Relaxed surfaces of Ir5Ni2Au2 (P-3m1)

Miller indices refer to the conventional cell with roughly a = 2.7 Å, c = 19.9 Å. A slab's termination, or an adsorbate's site, needn't be the most stable one. Unless it was free, the lattice is the bulk crystal's, which may come from another functional.

A (0001) slab (2 Au, 5 Ir and 2 Ni atoms), relaxed in r2SCAN:
9
Lattice="2.7287 0 0 -1.3644 2.3631 0 0 0 31.5669" pbc="T T F"
Au 1.364 0.788 7.16
Ni 0 0 9.349
Ir 0 1.575 11.352
Ir 1.364 0.788 13.572
Ir 0 0 15.783
Ir 0 1.575 17.995
Ir 1.364 0.788 20.215
Ni 0 0 22.218
Au 0 1.575 24.407

A (0001) slab with H added as an adsorbate (14 Au, 1 H, 35 Ir and 14 Ni atoms, net moment 0.1 μB), relaxed in r2SCAN with the first 35 atoms held:
64
Lattice="-1.3644 7.0894 0 -6.8218 2.3631 0 0 0 31.5669" pbc="T T F"
Au -1.364 0.788 5.91
Au -5.457 3.151 5.91
Au -2.729 3.151 5.91
Au -6.822 5.514 5.91
Au -4.093 5.514 5.91
Au -1.364 5.514 5.91
Au -5.457 7.877 5.91
Ni 0 0 8.099
Ni -4.093 2.363 8.099
Ni -1.364 2.363 8.099
Ni -5.457 4.726 8.099
Ni -2.729 4.726 8.099
Ni -6.822 7.089 8.099
Ni -4.093 7.089 8.099
Ir -2.729 1.575 10.102
Ir -6.822 3.939 10.102
Ir -4.093 3.939 10.102
Ir -1.364 3.939 10.102
Ir -5.457 6.302 10.102
Ir -2.729 6.302 10.102
Ir -6.822 8.665 10.102
Ir -1.364 0.788 12.322
Ir -5.457 3.151 12.322
Ir -2.729 3.151 12.322
Ir -6.822 5.514 12.322
Ir -4.093 5.514 12.322
Ir -1.364 5.514 12.322
Ir -5.457 7.877 12.322
Ir 0 0 14.533
Ir -4.093 2.363 14.533
Ir -1.364 2.363 14.533
Ir -5.457 4.726 14.533
Ir -2.729 4.726 14.533
Ir -6.822 7.089 14.533
Ir -4.093 7.089 14.533
Ir -2.729 1.576 16.745
Ir -6.822 3.939 16.743
Ir -4.095 3.94 16.739
Ir -1.365 3.936 16.739
Ir -5.457 6.301 16.745
Ir -2.727 6.303 16.739
Ir -6.822 8.665 16.745
Ir -1.368 0.784 18.957
Ir -5.453 3.149 18.957
Ir -2.724 3.153 18.968
Ir -6.823 5.519 18.957
Ir -4.094 5.509 18.968
Ir -1.368 5.517 18.968
Ir -5.457 7.877 18.962
Ni -1.304 2.328 20.97
Ni -6.821 2.433 20.97
Ni -4.101 2.365 20.956
Ni -5.518 4.692 20.97
Ni -2.729 4.726 20.965
Ni -6.82 7.081 20.956
Ni -4.087 7.095 20.956
Au -2.729 1.579 23.114
Au -4.094 3.938 23.12
Au -1.363 3.938 23.12
Au -5.454 6.3 23.114
Au -2.729 6.303 23.12
Au -6.825 8.663 23.114
Au -6.822 3.939 23.362
H -6.822 3.939 24.97

A (0001) slab with H added as an adsorbate (14 Au, 1 H, 35 Ir and 14 Ni atoms, net moment 0.2 μB), relaxed in r2SCAN with the first 35 atoms held:
64
Lattice="-1.3644 7.0894 0 -6.8218 2.3631 0 0 0 31.5669" pbc="T T F"
Au -1.364 0.788 5.91
Au -5.457 3.151 5.91
Au -2.729 3.151 5.91
Au -6.822 5.514 5.91
Au -4.093 5.514 5.91
Au -1.364 5.514 5.91
Au -5.457 7.877 5.91
Ni 0 0 8.099
Ni -4.093 2.363 8.099
Ni -1.364 2.363 8.099
Ni -5.457 4.726 8.099
Ni -2.729 4.726 8.099
Ni -6.822 7.089 8.099
Ni -4.093 7.089 8.099
Ir -2.729 1.575 10.102
Ir -6.822 3.939 10.102
Ir -4.093 3.939 10.102
Ir -1.364 3.939 10.102
Ir -5.457 6.302 10.102
Ir -2.729 6.302 10.102
Ir -6.822 8.665 10.102
Ir -1.364 0.788 12.322
Ir -5.457 3.151 12.322
Ir -2.729 3.151 12.322
Ir -6.822 5.514 12.322
Ir -4.093 5.514 12.322
Ir -1.364 5.514 12.322
Ir -5.457 7.877 12.322
Ir 0 0 14.533
Ir -4.093 2.363 14.533
Ir -1.364 2.363 14.533
Ir -5.457 4.726 14.533
Ir -2.729 4.726 14.533
Ir -6.822 7.089 14.533
Ir -4.093 7.089 14.533
Ir -2.727 1.575 16.742
Ir -6.823 3.937 16.742
Ir -4.093 3.939 16.743
Ir -1.365 3.938 16.745
Ir -5.457 6.301 16.745
Ir -2.729 6.304 16.742
Ir -6.822 8.666 16.745
Ir -1.364 0.788 18.956
Ir -5.449 3.149 18.966
Ir -2.731 3.159 18.966
Ir -6.821 5.515 18.955
Ir -4.099 5.508 18.966
Ir -1.364 5.513 18.955
Ir -5.458 7.878 18.955
Ni -6.822 7.089 20.945
Ni -0.02 0.009 20.957
Ni -4.047 2.333 20.971
Ni -1.363 2.341 20.957
Ni -5.507 4.701 20.971
Ni -2.726 4.782 20.971
Ni -4.075 7.102 20.957
Au -4.093 3.939 23.102
Au -1.366 3.942 23.101
Au -5.46 6.299 23.101
Au -6.818 8.664 23.101
Au -2.744 1.583 23.227
Au -6.807 3.948 23.227
Au -2.728 6.285 23.227
H -1.364 0.788 24.273

A (0001) slab with H added as an adsorbate (14 Au, 1 H, 35 Ir and 14 Ni atoms, net moment 0.1 μB), relaxed in r2SCAN with the first 35 atoms held:
64
Lattice="-1.3644 7.0894 0 -6.8218 2.3631 0 0 0 31.5669" pbc="T T F"
Au -1.364 0.788 5.91
Au -5.457 3.151 5.91
Au -2.729 3.151 5.91
Au -6.822 5.514 5.91
Au -4.093 5.514 5.91
Au -1.364 5.514 5.91
Au -5.457 7.877 5.91
Ni 0 0 8.099
Ni -4.093 2.363 8.099
Ni -1.364 2.363 8.099
Ni -5.457 4.726 8.099
Ni -2.729 4.726 8.099
Ni -6.822 7.089 8.099
Ni -4.093 7.089 8.099
Ir -2.729 1.575 10.102
Ir -6.822 3.939 10.102
Ir -4.093 3.939 10.102
Ir -1.364 3.939 10.102
Ir -5.457 6.302 10.102
Ir -2.729 6.302 10.102
Ir -6.822 8.665 10.102
Ir -1.364 0.788 12.322
Ir -5.457 3.151 12.322
Ir -2.729 3.151 12.322
Ir -6.822 5.514 12.322
Ir -4.093 5.514 12.322
Ir -1.364 5.514 12.322
Ir -5.457 7.877 12.322
Ir 0 0 14.533
Ir -4.093 2.363 14.533
Ir -1.364 2.363 14.533
Ir -5.457 4.726 14.533
Ir -2.729 4.726 14.533
Ir -6.822 7.089 14.533
Ir -4.093 7.089 14.533
Ir -2.727 1.575 16.744
Ir -6.822 3.937 16.742
Ir -4.094 3.938 16.744
Ir -1.364 3.94 16.744
Ir -5.457 6.302 16.745
Ir -2.727 6.302 16.742
Ir -6.822 8.666 16.742
Ir -1.367 0.791 18.955
Ir -5.453 3.151 18.955
Ir -2.729 3.151 18.976
Ir -6.823 5.52 18.96
Ir -4.097 5.51 18.96
Ir -1.366 5.51 18.955
Ir -5.452 7.875 18.96
Ni 0 0 20.96
Ni -4.134 2.34 20.965
Ni -1.324 2.339 20.965
Ni -5.494 4.704 20.96
Ni -2.728 4.773 20.965
Ni -6.823 7.132 20.96
Ni -4.055 7.069 20.96
Au -2.739 1.578 23.098
Au -4.086 3.946 23.098
Au -1.361 3.929 23.098
Au -5.457 6.302 23.095
Au -6.821 3.948 23.243
Au -2.737 6.297 23.243
Au -6.814 8.66 23.243
H 0 0 24.314

A (0001) slab with O added as an adsorbate (14 Au, 35 Ir, 14 Ni and 1 O atoms, net moment 0.1 μB), relaxed in r2SCAN with the first 35 atoms held:
64
Lattice="-1.3644 7.0894 0 -6.8218 2.3631 0 0 0 31.5669" pbc="T T F"
Au -1.364 0.788 5.91
Au -5.457 3.151 5.91
Au -2.729 3.151 5.91
Au -6.822 5.514 5.91
Au -4.093 5.514 5.91
Au -1.364 5.514 5.91
Au -5.457 7.877 5.91
Ni 0 0 8.099
Ni -4.093 2.363 8.099
Ni -1.364 2.363 8.099
Ni -5.457 4.726 8.099
Ni -2.729 4.726 8.099
Ni -6.822 7.089 8.099
Ni -4.093 7.089 8.099
Ir -2.729 1.575 10.102
Ir -6.822 3.939 10.102
Ir -4.093 3.939 10.102
Ir -1.364 3.939 10.102
Ir -5.457 6.302 10.102
Ir -2.729 6.302 10.102
Ir -6.822 8.665 10.102
Ir -1.364 0.788 12.322
Ir -5.457 3.151 12.322
Ir -2.729 3.151 12.322
Ir -6.822 5.514 12.322
Ir -4.093 5.514 12.322
Ir -1.364 5.514 12.322
Ir -5.457 7.877 12.322
Ir 0 0 14.533
Ir -4.093 2.363 14.533
Ir -1.364 2.363 14.533
Ir -5.457 4.726 14.533
Ir -2.729 4.726 14.533
Ir -6.822 7.089 14.533
Ir -4.093 7.089 14.533
Ir -2.727 1.575 16.739
Ir -6.823 3.938 16.739
Ir -1.366 3.94 16.746
Ir -5.458 6.299 16.746
Ir -2.729 6.303 16.739
Ir -6.82 8.666 16.746
Ir -4.093 3.939 16.751
Ir -1.364 0.788 18.946
Ir -5.448 3.144 18.976
Ir -2.727 3.163 18.976
Ir -6.824 5.512 18.953
Ir -4.104 5.509 18.976
Ir -1.365 5.517 18.953
Ir -5.454 7.876 18.953
Ni -6.822 7.089 20.936
Ni -0.025 0.014 20.959
Ni -4.018 2.305 20.98
Ni -1.364 2.335 20.959
Ni -5.545 4.691 20.98
Ni -2.716 4.82 20.98
Ni -4.069 7.104 20.959
Au -4.093 3.939 23.049
Au -1.356 3.924 23.076
Au -5.449 6.316 23.076
Au -6.838 8.665 23.076
Au -2.776 1.6 23.226
Au -6.777 3.967 23.226
Au -2.727 6.249 23.226
O -1.364 0.788 24.642

A (0001) slab with O added as an adsorbate (14 Au, 35 Ir, 14 Ni and 1 O atoms, net moment 0.2 μB), relaxed in r2SCAN with the first 35 atoms held:
64
Lattice="-1.3644 7.0894 0 -6.8218 2.3631 0 0 0 31.5669" pbc="T T F"
Au -1.364 0.788 5.91
Au -5.457 3.151 5.91
Au -2.729 3.151 5.91
Au -6.822 5.514 5.91
Au -4.093 5.514 5.91
Au -1.364 5.514 5.91
Au -5.457 7.877 5.91
Ni 0 0 8.099
Ni -4.093 2.363 8.099
Ni -1.364 2.363 8.099
Ni -5.457 4.726 8.099
Ni -2.729 4.726 8.099
Ni -6.822 7.089 8.099
Ni -4.093 7.089 8.099
Ir -2.729 1.575 10.102
Ir -6.822 3.939 10.102
Ir -4.093 3.939 10.102
Ir -1.364 3.939 10.102
Ir -5.457 6.302 10.102
Ir -2.729 6.302 10.102
Ir -6.822 8.665 10.102
Ir -1.364 0.788 12.322
Ir -5.457 3.151 12.322
Ir -2.729 3.151 12.322
Ir -6.822 5.514 12.322
Ir -4.093 5.514 12.322
Ir -1.364 5.514 12.322
Ir -5.457 7.877 12.322
Ir 0 0 14.533
Ir -4.093 2.363 14.533
Ir -1.364 2.363 14.533
Ir -5.457 4.726 14.533
Ir -2.729 4.726 14.533
Ir -6.822 7.089 14.533
Ir -4.093 7.089 14.533
Ir -2.726 1.575 16.745
Ir -6.823 3.937 16.74
Ir -4.095 3.936 16.745
Ir -1.366 3.941 16.745
Ir -5.457 6.302 16.741
Ir -2.727 6.302 16.74
Ir -6.823 8.667 16.74
Ir -1.364 0.791 18.96
Ir -5.454 3.149 18.96
Ir -2.729 3.151 18.988
Ir -6.823 5.526 18.956
Ir -4.102 5.507 18.956
Ir -1.368 5.512 18.96
Ir -5.447 7.873 18.956
Ni 0 0 20.973
Ni -4.142 2.314 20.967
Ni -1.297 2.346 20.967
Ni -5.514 4.702 20.955
Ni -2.747 4.793 20.967
Ni -4.044 7.053 20.955
Ni -6.815 7.151 20.955
Au -5.457 6.302 23.048
Au -2.723 1.576 23.068
Au -4.095 3.933 23.068
Au -1.368 3.943 23.068
Au -6.824 3.97 23.255
Au -2.755 6.284 23.255
Au -6.793 8.65 23.255
O 0 0 24.717
